Relaxed point defects in Sc6MoO12 (R-3)

Each is one defect in a periodic cell, named by the atoms that it adds and removes. Nearby atoms may have rearranged, and its site needn't be the most stable one. Unless it was free, the lattice is the bulk crystal's, which may come from another functional.

Sc in place of one Mo atom (Mo5O72Sc37, charge -2, atomic moments summing to 0.9 μB), loosely relaxed in r2SCAN:
114
Lattice="0 -10.656 -2.9096 -9.2284 -5.328 2.9096 -9.2284 0 -8.7288" pbc="T T T"
O -11.003 -10.267 -10.612
O -12.732 -11.801 -9.264
O -8.464 -7.049 -9.261
Sc -14.683 -11.32 -9.013
Sc -10.523 -7.025 -8.952
Sc -10.052 -3.225 -8.921
Sc -7.917 -8.921 -8.558
Sc -11.388 -10.389 -8.535
O -10.346 -12.19 -8.212
O -16.549 -10.869 -8.212
O -7.354 -10.861 -8.225
O -9.999 -8.924 -8.217
O -11.992 -2.878 -8.152
O -17.231 -14.645 -7.706
O -13.197 -9.479 -7.698
O -15.426 -7.872 -7.688
O -6.2 -7.789 -7.699
O -8.689 -1.743 -7.702
O -12.903 -6.721 -7.648
O -14.71 -14.621 -6.851
O -12.214 -13.519 -6.85
O -14.432 -11.849 -6.882
O -10.215 -6.63 -6.855
O -7.642 -5.558 -6.86
O -9.919 -3.927 -6.852
O -8.464 -12.386 -6.36
O -17.35 -9.171 -6.382
O -8.119 -9.116 -6.373
O -11.105 -10.461 -6.347
O -13.079 -4.415 -6.32
O -6.494 -2.478 -6.347
Sc -10.532 -12.388 -6.061
Sc -16.296 -10.929 -6.08
Sc -7.083 -10.921 -6.091
Sc -10.074 -8.663 -6.07
Sc -5.93 -4.404 -6.078
Sc -15.249 -4.413 -6.004
Sc -11.728 -2.935 -6.037
Mo -13.832 -13.314 -5.822
Mo -9.242 -5.338 -5.806
Sc -12.999 -9.992 -5.587
Sc -3.776 -9.964 -5.594
Sc -16.071 -7.669 -5.616
Sc -6.788 -7.709 -5.6
Sc -12.543 -6.266 -5.559
Sc -8.388 -2.015 -5.63
O -14.958 -9.545 -5.291
O -5.738 -9.514 -5.319
O -11.956 -8.197 -5.275
O -5.385 -6.263 -5.291
O -14.596 -6.29 -5.247
O -13.194 -14.787 -4.751
O -12.855 -12.036 -4.765
O -8.613 -6.826 -4.767
O -8.266 -4.055 -4.783
O -10.808 -5.165 -4.726
O -7.648 -10.818 -4.005
O -9.843 -9.157 -3.964
O -5.6 -3.948 -3.966
O -5.262 -1.197 -3.98
O -10.189 -11.929 -3.949
O -3.859 -9.694 -3.484
O -6.5 -7.787 -3.456
O -13.071 -9.72 -3.439
O -12.718 -6.469 -3.412
O -3.498 -6.438 -3.44
Sc -5.913 -9.718 -3.172
Sc -10.068 -13.969 -3.101
Sc -11.667 -8.274 -3.131
Sc -2.385 -8.315 -3.115
Sc -14.68 -6.019 -3.137
Sc -5.457 -5.992 -3.144
Mo -9.214 -10.646 -2.925
Mo -4.624 -2.67 -2.908
Sc -6.727 -13.049 -2.694
Sc -12.526 -11.58 -2.652
Sc -3.207 -11.571 -2.727
Sc -8.382 -7.321 -2.66
Sc -2.16 -5.055 -2.651
Sc -7.923 -3.596 -2.67
Sc -11.373 -5.063 -2.64
O -11.961 -13.506 -2.384
O -5.377 -11.568 -2.411
O -10.337 -6.868 -2.358
O -7.351 -5.523 -2.384
O -9.992 -3.598 -2.371
O -1.105 -6.813 -2.348
O -8.537 -12.057 -1.879
O -10.813 -10.425 -1.871
O -8.24 -9.354 -1.876
O -6.241 -2.465 -1.88
O -3.745 -1.363 -1.88
O -4.023 -4.134 -1.848
O -5.553 -9.263 -1.082
O -9.766 -14.241 -1.029
O -12.256 -8.195 -1.032
O -3.03 -8.111 -1.044
O -5.259 -6.504 -1.032
O -1.224 -1.339 -1.025
O -6.463 -13.106 -0.578
O -8.457 -7.06 -0.514
O -11.101 -5.122 -0.506
O -1.907 -5.115 -0.519
O -8.109 -3.793 -0.518
Sc -10.54 -7.063 -0.174
Sc -7.068 -5.595 -0.196
Mo -4.613 -7.992 -0.001
Sc -8.404 -12.759 0.191
Sc -7.933 -8.958 0.221
Sc -3.773 -4.664 0.282
O -9.992 -8.934 0.53
O -5.723 -4.183 0.534
O -7.452 -5.717 1.881
Sc -9.228 -5.328 2.909

Mo in place of one O atom (Mo7O71Sc36, charge +2), loosely relaxed in r2SCAN:
114
Lattice="0 -10.656 -2.9096 -9.2284 -5.328 2.9096 -9.2284 0 -8.7288" pbc="T T T"
O -10.777 -10.449 -10.555
O -12.695 -11.802 -9.252
O -8.468 -7.08 -9.291
Sc -14.662 -11.327 -8.958
Sc -10.523 -7.047 -9.024
Sc -10.021 -3.341 -8.934
Mo -13.811 -7.964 -8.711
Sc -7.936 -8.994 -8.562
Sc -11.387 -10.411 -8.492
O -10.345 -12.203 -8.179
O -7.37 -10.913 -8.206
O -10.007 -8.912 -8.233
O -11.904 -2.886 -8.169
O -6.291 -7.805 -7.817
O -17.446 -14.726 -7.697
O -13.219 -9.462 -7.691
O -15.438 -7.725 -7.698
O -8.625 -1.52 -7.711
O -12.863 -6.737 -7.648
O -14.794 -14.622 -6.883
O -12.234 -13.55 -6.86
O -14.45 -11.836 -6.891
O -10.219 -6.56 -6.915
O -7.541 -5.636 -6.828
O -9.764 -3.83 -6.804
O -8.47 -12.438 -6.383
O -11.127 -10.447 -6.362
O -17.306 -9.135 -6.389
O -6.529 -2.487 -6.365
O -8.161 -9.238 -6.323
O -13.064 -4.411 -6.343
Sc -10.128 -8.595 -6.178
Sc -10.531 -12.37 -6.077
Sc -6.985 -11.095 -6.105
Sc -16.29 -10.96 -6.054
Sc -15.162 -4.388 -6.057
Sc -5.93 -4.381 -6.072
Sc -11.652 -2.972 -6.057
Mo -13.818 -13.326 -5.889
Sc -6.791 -7.429 -5.912
Mo -9.261 -5.397 -5.749
Sc -12.996 -9.98 -5.57
Sc -3.855 -9.992 -5.596
Sc -15.991 -7.728 -5.604
Sc -8.432 -2.111 -5.629
Sc -12.545 -6.256 -5.549
O -14.954 -9.529 -5.306
O -14.617 -6.269 -5.285
O -5.356 -6.247 -5.268
O -5.915 -9.479 -5.202
O -11.859 -8.185 -5.181
O -12.938 -12.023 -4.783
O -8.726 -7.122 -4.806
O -10.875 -5.108 -4.755
O -13.265 -14.726 -4.733
O -8.212 -4.203 -4.717
Mo -7.99 -9.11 -4.276
O -10.297 -11.891 -3.963
O -5.518 -3.91 -3.989
O -7.512 -11.035 -3.859
O -5.164 -1.122 -3.946
O -13.096 -9.704 -3.452
O -3.787 -9.734 -3.469
O -3.47 -6.403 -3.469
O -6.606 -7.755 -3.423
O -12.771 -6.428 -3.411
Sc -2.449 -8.225 -3.181
Sc -14.74 -6.011 -3.159
Sc -5.434 -5.99 -3.155
Sc -10.098 -14.051 -3.124
Sc -11.811 -8.19 -3.051
Sc -5.765 -9.74 -3.023
Mo -4.605 -2.691 -2.866
Mo -9.349 -10.805 -2.799
Sc -6.736 -13.011 -2.693
Sc -12.55 -11.58 -2.71
Sc -3.213 -11.611 -2.672
Sc -11.442 -5.013 -2.659
Sc -2.152 -5.008 -2.657
Sc -7.949 -3.576 -2.619
Sc -8.401 -7.059 -2.537
O -11.973 -13.503 -2.389
O -10.384 -6.837 -2.373
O -1.105 -6.829 -2.425
O -5.287 -11.608 -2.349
O -7.235 -5.432 -2.31
O -10.026 -3.586 -2.341
O -8.4 -9.224 -2.166
O -10.898 -10.272 -1.961
O -8.58 -12.227 -1.871
O -6.232 -2.442 -1.916
O -4.011 -4.129 -1.822
O -3.659 -1.392 -1.845
O -3.054 -8.189 -1.088
O -5.194 -6.519 -1.061
O -9.864 -14.527 -1.043
O -5.685 -9.268 -0.993
O -12.222 -8.204 -0.986
O -1.022 -1.279 -1.024
O -6.488 -13.117 -0.539
O -8.463 -7.01 -0.487
O -11.192 -5.136 -0.519
O -1.886 -5.123 -0.55
O -8.113 -3.779 -0.507
Sc -10.566 -7.057 -0.195
Sc -7.018 -5.581 -0.175
Mo -0.004 -0.018 -0.003
Sc -8.365 -12.672 0.246
Sc -7.859 -8.911 0.241
Sc -3.746 -4.658 0.275
O -7.357 -10.859 0.501
O -9.959 -8.921 0.525
O -5.7 -4.183 0.536
O -7.64 -5.531 1.872

Mo in place of one O atom (Mo7O71Sc36, charge +4), loosely relaxed in r2SCAN:
114
Lattice="0 -10.656 -2.9096 -9.2284 -5.328 2.9096 -9.2284 0 -8.7288" pbc="T T T"
O -10.775 -10.433 -10.576
O -12.719 -11.759 -9.274
O -8.461 -7.082 -9.281
Sc -14.693 -11.293 -8.962
Sc -10.517 -7.046 -9.024
Sc -10.036 -3.319 -9.02
Mo -13.809 -7.952 -8.689
Sc -7.902 -8.977 -8.569
Sc -11.392 -10.363 -8.505
O -10.365 -12.207 -8.214
O -16.588 -10.853 -8.189
O -7.35 -10.899 -8.178
O -9.978 -8.906 -8.212
O -11.907 -2.877 -8.177
O -6.293 -7.779 -7.78
O -17.436 -14.727 -7.69
O -13.246 -9.467 -7.685
O -15.426 -7.711 -7.666
O -8.63 -1.51 -7.704
O -12.843 -6.741 -7.645
O -14.833 -14.608 -6.862
O -12.244 -13.597 -6.863
O -14.446 -11.848 -6.895
O -10.21 -6.562 -6.915
O -7.597 -5.655 -6.763
O -9.791 -3.858 -6.848
O -8.481 -12.432 -6.398
O -11.135 -10.448 -6.373
O -17.313 -9.127 -6.359
O -13.035 -4.424 -6.325
O -6.535 -2.48 -6.348
O -8.15 -9.289 -6.24
Sc -10.108 -8.588 -6.161
Sc -10.557 -12.383 -6.123
Sc -6.918 -11.179 -6.12
Sc -5.924 -4.377 -6.05
Sc -11.751 -2.875 -6.077
Sc -16.294 -10.965 -6.041
Sc -15.161 -4.382 -6.048
Mo -13.834 -13.316 -5.875
Sc -6.788 -7.446 -5.848
Mo -18.447 -5.342 -5.825
Mo -9.306 -5.288 -5.843
Sc -12.998 -9.988 -5.557
Sc -3.858 -10.01 -5.615
Sc -15.987 -7.733 -5.578
Sc -12.553 -6.282 -5.552
Sc -8.414 -2.026 -5.614
O -14.967 -9.552 -5.272
O -14.61 -6.266 -5.285
O -5.939 -9.537 -5.16
O -11.84 -8.203 -5.163
O -5.368 -6.25 -5.239
O -12.928 -12.036 -4.787
O -8.724 -7.209 -4.806
O -13.283 -14.738 -4.73
O -10.766 -5.206 -4.72
O -8.262 -4.202 -4.71
Mo -7.957 -9.214 -4.249
O -10.306 -11.888 -4.002
O -5.512 -3.908 -3.992
O -5.11 -1.136 -3.967
O -7.592 -11.098 -3.937
O -3.734 -9.735 -3.491
O -13.087 -9.719 -3.435
O -6.66 -7.789 -3.418
O -12.768 -6.416 -3.43
O -3.473 -6.44 -3.448
Sc -2.404 -8.233 -3.18
Sc -14.724 -5.994 -3.165
Sc -10.112 -14.116 -3.126
Sc -5.407 -5.943 -3.131
Sc -5.634 -9.642 -2.979
Sc -11.839 -8.168 -3.044
Mo -9.37 -10.853 -2.855
Mo -4.575 -2.709 -2.863
Sc -6.7 -13.02 -2.691
Sc -12.572 -11.611 -2.693
Sc -3.202 -11.602 -2.691
Sc -2.147 -5.028 -2.669
Sc -8.432 -6.956 -2.606
Sc -11.462 -4.997 -2.647
Sc -7.957 -3.558 -2.611
O -11.955 -13.518 -2.401
O -5.315 -11.548 -2.374
O -8.602 -9.12 -2.354
O -10.409 -6.823 -2.372
O -1.094 -6.834 -2.407
O -7.219 -5.402 -2.308
O -10.032 -3.586 -2.339
O -10.899 -10.391 -1.937
O -6.232 -2.413 -1.949
O -8.529 -12.098 -1.826
O -4.037 -4.169 -1.832
O -3.667 -1.413 -1.837
O -3.064 -8.227 -1.075
O -5.194 -6.526 -1.052
O -9.82 -14.488 -1.043
O -5.761 -9.247 -0.963
O -12.191 -8.25 -0.972
O -1.013 -1.264 -1.047
O -6.478 -13.105 -0.55
O -1.883 -5.116 -0.556
O -8.44 -7.025 -0.535
O -11.209 -5.161 -0.522
O -8.107 -3.741 -0.495
Sc -10.527 -7.075 -0.227
Sc -7.016 -5.579 -0.173
Sc -8.355 -12.677 0.263
Sc -7.815 -8.895 0.275
Sc -3.735 -4.665 0.282
O -9.937 -8.93 0.511
O -5.686 -4.182 0.54
O -7.635 -5.521 1.867

Mo in place of one O atom (Mo7O71Sc36, charge +6), loosely relaxed in r2SCAN:
114
Lattice="0 -10.656 -2.9096 -9.2284 -5.328 2.9096 -9.2284 0 -8.7288" pbc="T T T"
O -11.409 -10.243 -10.473
Mo -9.871 -9.267 -10.364
O -15.734 -13.039 -9.195
O -12.781 -12.016 -9.243
O -8.43 -6.97 -9.227
Sc -10.164 -3.472 -9.02
Sc -14.609 -11.263 -8.917
Sc -10.455 -6.831 -8.678
Mo -14.015 -7.982 -8.617
O -10.033 -9.075 -8.475
Sc -7.543 -8.769 -8.468
Sc -11.532 -10.676 -8.343
O -10.373 -12.328 -8.179
O -7.325 -10.76 -8.18
O -16.463 -10.69 -8.166
O -12.567 -6.979 -8.014
O -13.246 -9.553 -7.808
O -17.305 -14.553 -7.744
O -15.449 -7.849 -7.614
O -6.074 -7.661 -7.608
O -8.755 -1.257 -7.626
O -9.87 -4.009 -6.992
O -12.29 -13.545 -6.933
O -14.903 -14.504 -6.817
O -14.408 -11.746 -6.8
O -7.63 -5.511 -6.824
O -10.241 -6.715 -6.712
O -13.033 -4.584 -6.501
O -11.1 -10.462 -6.358
O -8.13 -8.977 -6.449
O -8.479 -12.327 -6.325
O -17.375 -8.997 -6.33
O -6.567 -2.399 -6.336
Sc -7.157 -10.801 -6.065
Sc -15.04 -4.332 -6.055
Sc -11.649 -3.134 -6.115
Sc -10.554 -12.406 -6.004
Sc -16.275 -10.807 -6.009
Sc -10.076 -8.68 -5.968
Sc -5.915 -4.343 -6.049
Mo -13.739 -13.268 -5.837
Sc -3.897 -10.105 -5.706
Mo -9.17 -5.269 -5.725
Sc -13.019 -10.007 -5.582
Sc -6.762 -7.613 -5.571
Sc -15.977 -7.681 -5.47
Sc -12.454 -6.322 -5.548
Sc -8.378 -1.865 -5.503
O -5.811 -9.466 -5.305
O -14.952 -9.437 -5.276
O -11.985 -8.253 -5.278
O -14.596 -6.214 -5.266
O -5.37 -6.174 -5.232
O -13.241 -14.833 -4.848
O -12.706 -12.068 -4.805
O -10.859 -5.042 -4.811
O -8.606 -6.734 -4.715
O -8.335 -3.969 -4.749
O -9.818 -9.153 -3.95
O -5.72 -3.82 -3.99
O -10.165 -11.938 -3.917
O -7.674 -10.882 -3.942
O -5.231 -1.086 -3.929
O -3.939 -9.834 -3.599
O -13.101 -9.749 -3.481
O -12.717 -6.487 -3.457
Sc -2.747 -8.308 -3.412
O -6.483 -7.722 -3.421
O -3.47 -6.448 -3.435
Sc -10.136 -14.019 -3.202
Sc -6.005 -9.678 -3.202
Sc -11.712 -8.312 -3.113
Sc -14.652 -5.908 -3.148
Sc -5.458 -5.908 -3.131
Mo -9.242 -10.628 -2.918
Sc -2.406 -4.763 -2.869
Mo -4.783 -2.6 -2.898
Sc -3.487 -11.711 -2.695
Sc -12.544 -11.567 -2.724
Sc -11.384 -5.093 -2.704
Sc -6.846 -12.975 -2.604
Sc -8.367 -7.299 -2.642
Sc -7.952 -3.536 -2.647
O -12.023 -13.544 -2.466
O -10.355 -6.898 -2.387
O -7.338 -5.455 -2.379
O -10.026 -3.597 -2.369
O -5.477 -11.504 -2.309
O -1.243 -7.532 -2.066
O -10.874 -10.386 -1.919
O -8.188 -9.368 -1.86
O -4.198 -4.209 -1.948
O -3.667 -1.469 -1.887
O -6.248 -2.412 -1.803
O -8.699 -12.096 -1.747
O -5.242 -9.091 -1.229
O -1.128 -1.427 -1.091
O -12.286 -8.291 -1.013
O -9.959 -14.681 -0.89
O -5.218 -6.45 -0.94
O -1.952 -5.188 -0.768
O -8.468 -6.982 -0.493
O -11.166 -5.158 -0.548
O -8.167 -3.736 -0.494
Sc -10.633 -7.087 -0.335
Sc -7.078 -5.478 -0.324
Sc -3.858 -4.733 0.098
Sc -8.247 -12.37 0.225
Sc -8.057 -8.857 0.239
O -10.032 -8.952 0.464
O -5.753 -4.092 0.538
O -2.779 -2.954 0.459
O -7.437 -5.617 1.818
Mo -9.117 -5.658 2.49

Mo in place of one O atom (Mo7O71Sc36, charge +8), loosely relaxed in r2SCAN:
114
Lattice="0 -10.656 -2.9096 -9.2284 -5.328 2.9096 -9.2284 0 -8.7288" pbc="T T T"
O -10.797 -10.446 -10.613
O -12.761 -11.798 -9.29
O -8.494 -7.076 -9.253
Sc -9.998 -3.275 -9.055
Sc -10.515 -7.042 -8.958
Sc -14.737 -11.358 -8.936
Sc -8.002 -8.985 -8.586
Mo -13.683 -7.951 -8.601
Sc -11.407 -10.465 -8.547
O -10.333 -12.257 -8.255
O -16.619 -10.877 -8.193
O -10.074 -8.963 -8.23
O -11.886 -2.861 -8.213
O -7.307 -10.847 -8.094
O -6.361 -7.86 -7.941
O -17.432 -14.746 -7.669
O -15.356 -7.606 -7.674
O -12.611 -6.739 -7.666
O -8.612 -1.516 -7.699
O -13.146 -9.403 -7.598
O -14.76 -14.592 -6.92
O -12.193 -13.604 -6.854
O -14.363 -11.769 -6.859
O -9.812 -3.857 -6.926
O -9.981 -6.696 -6.757
O -7.537 -5.595 -6.788
O -8.427 -12.435 -6.4
O -17.267 -9.081 -6.394
O -13.008 -4.44 -6.359
O -11.195 -10.628 -6.347
O -8.212 -9.108 -6.259
O -6.468 -2.406 -6.316
Sc -10.467 -12.517 -6.21
Sc -10.359 -8.772 -6.236
Sc -6.96 -11.167 -6.058
Sc -16.313 -10.942 -6.074
Sc -6.607 -7.271 -6.133
Sc -15.125 -4.386 -6.059
Sc -11.753 -2.896 -6.13
Sc -5.915 -4.295 -5.964
Mo -13.795 -13.343 -5.932
Mo -9.288 -5.188 -5.899
Mo -18.413 -5.36 -5.836
Sc -3.771 -9.999 -5.617
Sc -15.941 -7.713 -5.555
Sc -8.343 -1.959 -5.628
Sc -13.105 -10.122 -5.532
Sc -12.573 -6.28 -5.541
O -12.022 -8.246 -5.264
O -14.596 -6.23 -5.262
O -14.99 -9.544 -5.215
O -5.436 -6.209 -4.993
O -6.151 -9.191 -4.875
O -13.277 -14.74 -4.751
O -8.208 -4.158 -4.77
O -10.699 -5.213 -4.739
O -13.203 -12.114 -4.611
O -8.265 -7.118 -4.603
Mo -8.002 -8.929 -4.382
O -7.92 -10.865 -4.054
O -9.846 -9.28 -4.065
O -10.474 -12.132 -3.971
O -5.61 -3.73 -3.905
O -5.074 -0.937 -3.838
O -3.778 -9.736 -3.508
O -13.068 -9.78 -3.367
O -12.732 -6.435 -3.437
O -3.377 -6.429 -3.438
Sc -2.362 -8.297 -3.173
Sc -11.77 -8.232 -3.17
Sc -10.046 -14.232 -3.125
Sc -14.668 -5.923 -3.137
Mo -9.527 -11.056 -2.982
Sc -5.14 -5.593 -2.923
Mo -4.499 -2.558 -2.902
Sc -5.591 -9.592 -2.764
Sc -6.631 -13.115 -2.693
Sc -3.21 -11.593 -2.674
Sc -11.437 -5.024 -2.667
Sc -12.666 -11.669 -2.609
O -7.578 -8.675 -2.59
Sc -2.01 -5.098 -2.603
Sc -7.797 -3.554 -2.626
Sc -8.457 -6.78 -2.479
O -11.923 -13.563 -2.376
O -5.402 -11.484 -2.38
O -10.39 -6.865 -2.376
O -9.908 -3.706 -2.38
O -1.089 -6.904 -2.346
O -7.069 -5.434 -2.293
O -8.651 -12.102 -1.883
O -10.75 -10.329 -1.919
O -3.965 -4.121 -1.893
O -6.223 -2.234 -1.905
O -3.559 -1.413 -1.802
O -3.123 -8.274 -1.116
O -12.276 -8.143 -1.085
O -0.944 -1.25 -1.085
O -9.76 -14.476 -1.033
O -5.064 -6.456 -0.988
O -5.695 -9.277 -0.805
O -6.522 -13.123 -0.576
O -8.433 -6.999 -0.496
O -11.209 -5.194 -0.541
O -1.8 -5.106 -0.543
O -8.038 -3.766 -0.511
Sc -10.523 -7.102 -0.222
Sc -6.895 -5.659 -0.109
Sc -3.682 -4.676 0.24
Sc -8.373 -12.728 0.293
Sc -7.724 -8.871 0.299
O -9.901 -8.928 0.467
O -5.628 -4.182 0.54
O -7.601 -5.512 1.886

Mo in place of one O atom (Mo7O71Sc36, charge +3, atomic moments summing to 0.9 μB), loosely relaxed in r2SCAN:
114
Lattice="0 -10.656 -2.9096 -9.2284 -5.328 2.9096 -9.2284 0 -8.7288" pbc="T T T"
O -10.782 -10.436 -10.571
O -12.706 -11.792 -9.266
O -8.463 -7.082 -9.281
Sc -14.673 -11.314 -8.956
Sc -10.517 -7.048 -9.016
Sc -10.023 -3.338 -8.953
Mo -13.806 -7.956 -8.697
Mo -9.225 -0.017 -8.731
Sc -7.921 -8.991 -8.567
Sc -11.392 -10.399 -8.504
O -10.356 -12.203 -8.195
O -16.585 -10.853 -8.208
O -7.368 -10.913 -8.194
O -9.995 -8.917 -8.227
O -11.909 -2.883 -8.177
O -6.293 -7.799 -7.8
O -17.448 -14.728 -7.691
O -13.229 -9.468 -7.694
O -15.429 -7.715 -7.684
O -8.628 -1.508 -7.707
O -12.848 -6.743 -7.644
O -14.817 -14.617 -6.872
O -12.247 -13.563 -6.868
O -14.45 -11.837 -6.889
O -10.21 -6.576 -6.906
O -7.542 -5.642 -6.813
O -9.781 -3.83 -6.811
O -8.482 -12.438 -6.394
O -11.13 -10.451 -6.369
O -17.304 -9.125 -6.379
O -6.535 -2.486 -6.36
O -8.16 -9.265 -6.281
O -13.062 -4.418 -6.344
Sc -10.126 -8.597 -6.18
Sc -10.55 -12.382 -6.106
Sc -6.953 -11.149 -6.124
Sc -15.157 -4.386 -6.052
Sc -5.929 -4.38 -6.068
Sc -11.682 -2.949 -6.069
Sc -16.291 -10.958 -6.042
Mo -13.825 -13.32 -5.888
Sc -6.789 -7.423 -5.893
Mo -9.277 -5.358 -5.773
Sc -12.995 -9.984 -5.565
Sc -3.859 -10.01 -5.616
Sc -15.986 -7.729 -5.592
Sc -8.433 -2.093 -5.625
Sc -12.539 -6.263 -5.545
O -14.952 -9.532 -5.296
O -14.613 -6.267 -5.283
O -5.359 -6.252 -5.251
O -5.936 -9.506 -5.188
O -11.846 -8.197 -5.165
O -12.934 -12.031 -4.784
O -8.722 -7.16 -4.784
O -13.272 -14.731 -4.738
O -10.875 -5.128 -4.748
O -8.223 -4.208 -4.703
Mo -7.968 -9.153 -4.269
O -10.299 -11.885 -3.993
O -5.51 -3.906 -3.996
O -5.134 -1.124 -3.953
O -7.562 -11.051 -3.923
O -3.764 -9.731 -3.487
O -3.466 -6.419 -3.461
O -13.094 -9.717 -3.446
O -6.631 -7.761 -3.415
O -12.779 -6.436 -3.412
Sc -2.419 -8.23 -3.182
Sc -14.739 -6.005 -3.163
Sc -10.118 -14.105 -3.129
Sc -5.414 -5.961 -3.142
Sc -5.692 -9.69 -3.004
Sc -11.833 -8.185 -3.042
Mo -4.593 -2.703 -2.861
Mo -9.364 -10.842 -2.83
Sc -6.715 -13.016 -2.69
Sc -12.56 -11.595 -2.701
Sc -3.207 -11.609 -2.678
Sc -11.455 -5.015 -2.672
Sc -2.143 -5.017 -2.658
Sc -7.961 -3.562 -2.613
Sc -8.407 -6.989 -2.548
O -11.966 -13.513 -2.4
O -5.306 -11.573 -2.362
O -10.391 -6.839 -2.376
O -1.096 -6.831 -2.413
O -8.493 -9.162 -2.268
O -7.218 -5.405 -2.298
O -10.036 -3.591 -2.341
O -10.896 -10.319 -1.955
O -6.238 -2.427 -1.933
O -8.528 -12.126 -1.833
O -4.029 -4.153 -1.828
O -3.668 -1.404 -1.837
O -3.061 -8.204 -1.087
O -5.191 -6.521 -1.054
O -9.836 -14.499 -1.046
O -5.726 -9.257 -0.981
O -12.205 -8.228 -0.973
O -1.018 -1.271 -1.033
O -1.885 -5.123 -0.55
O -6.483 -13.113 -0.542
O -8.453 -7.007 -0.504
O -11.206 -5.16 -0.526
O -8.116 -3.752 -0.495
Sc -10.551 -7.074 -0.203
Sc -7.014 -5.572 -0.167
Sc -8.357 -12.673 0.266
Sc -7.836 -8.902 0.256
Sc -3.74 -4.662 0.277
O -9.946 -8.926 0.526
O -5.693 -4.176 0.534
O -7.638 -5.523 1.87

Mo in place of one O atom (Mo7O71Sc36, charge +5, atomic moments summing to 0.9 μB), loosely relaxed in r2SCAN:
114
Lattice="0 -10.656 -2.9096 -9.2284 -5.328 2.9096 -9.2284 0 -8.7288" pbc="T T T"
O -10.996 -10.586 -10.485
Mo -9.891 -8.982 -10.125
O -8.729 -7.181 -9.457
O -12.783 -11.985 -9.246
Sc -14.626 -11.273 -8.965
Sc -10.101 -3.337 -9.039
Mo -14.011 -7.949 -8.634
Sc -10.658 -6.728 -8.605
Sc -7.57 -8.861 -8.476
Sc -11.478 -10.712 -8.382
O -9.98 -9.154 -8.25
O -10.343 -12.377 -8.163
O -16.527 -10.829 -8.185
O -7.294 -10.817 -8.176
O -13.129 -9.438 -7.859
O -12.708 -6.777 -7.859
O -17.28 -14.668 -7.727
O -6.218 -7.571 -7.744
O -15.438 -7.78 -7.621
O -8.675 -1.446 -7.623
O -9.896 -4.047 -7.019
O -12.297 -13.522 -6.938
O -14.388 -11.738 -6.865
O -7.697 -5.535 -6.886
O -14.877 -14.553 -6.816
O -10.284 -6.735 -6.655
O -17.355 -9.099 -6.372
O -8.093 -9.032 -6.417
O -13.073 -4.515 -6.449
O -6.531 -2.446 -6.354
O -8.465 -12.341 -6.323
O -11.153 -10.526 -6.343
Sc -7.1 -10.849 -6.051
Sc -15.12 -4.402 -6.071
Sc -5.915 -4.38 -6.068
Sc -11.654 -3.121 -6.122
Sc -10.521 -12.423 -6.014
Sc -16.298 -10.95 -6.038
Sc -10.085 -8.737 -6.041
Mo -13.745 -13.274 -5.868
Sc -3.838 -10.046 -5.668
Mo -9.183 -5.277 -5.734
Sc -13.038 -10.001 -5.602
Sc -6.749 -7.642 -5.602
Sc -12.453 -6.314 -5.599
Sc -16.011 -7.748 -5.496
Sc -8.346 -1.921 -5.495
O -15.002 -9.543 -5.309
O -5.761 -9.476 -5.313
O -11.985 -8.262 -5.292
O -14.622 -6.27 -5.305
O -5.361 -6.199 -5.277
O -13.243 -14.77 -4.814
O -12.815 -12.058 -4.79
O -10.853 -5.011 -4.804
O -8.295 -3.989 -4.765
O -8.561 -6.722 -4.732
O -7.662 -10.845 -3.985
O -9.801 -9.135 -3.992
O -5.661 -3.832 -4.008
O -5.186 -1.092 -3.977
O -10.215 -11.913 -3.927
O -3.895 -9.764 -3.512
O -13.095 -9.713 -3.486
O -12.698 -6.464 -3.479
O -3.417 -6.335 -3.507
Sc -2.73 -8.23 -3.376
O -6.454 -7.73 -3.446
Sc -10.108 -13.957 -3.163
Sc -5.979 -9.685 -3.187
Sc -14.646 -5.965 -3.194
Sc -5.433 -5.895 -3.164
Sc -11.685 -8.279 -3.141
Mo -9.225 -10.594 -2.955
Sc -2.391 -4.67 -2.869
Mo -4.734 -2.568 -2.926
Sc -6.779 -13 -2.686
Sc -3.379 -11.646 -2.68
Sc -12.503 -11.536 -2.745
Sc -8.333 -7.297 -2.67
Sc -11.372 -5.083 -2.685
Sc -7.936 -3.558 -2.647
O -12.026 -13.515 -2.487
O -5.43 -11.522 -2.363
O -10.322 -6.864 -2.401
O -7.306 -5.463 -2.376
O -10.015 -3.592 -2.352
O -8.638 -12.115 -1.864
O -10.815 -10.337 -1.918
O -8.179 -9.394 -1.887
O -4.188 -4.159 -1.931
O -6.265 -2.374 -1.872
O -3.708 -1.419 -1.855
O -2.235 -7.864 -1.421
O -5.452 -9.165 -1.116
O -1.034 -1.252 -1.117
O -12.243 -8.218 -1.003
O -5.171 -6.524 -1.047
O -1.933 -5.088 -0.788
O -9.94 -14.277 -0.68
O -6.441 -13.088 -0.55
O -8.402 -7.06 -0.559
O -11.133 -5.113 -0.538
O -8.152 -3.75 -0.513
Sc -10.504 -7.015 -0.304
Sc -7.115 -5.514 -0.281
Sc -8.212 -12.568 0.058
Sc -3.837 -4.652 0.125
Sc -7.996 -8.932 0.221
O -9.99 -8.888 0.466
O -5.757 -4.161 0.505
O -2.744 -2.91 0.466
O -7.629 -5.54 1.809
Mo -9.182 -5.481 2.844
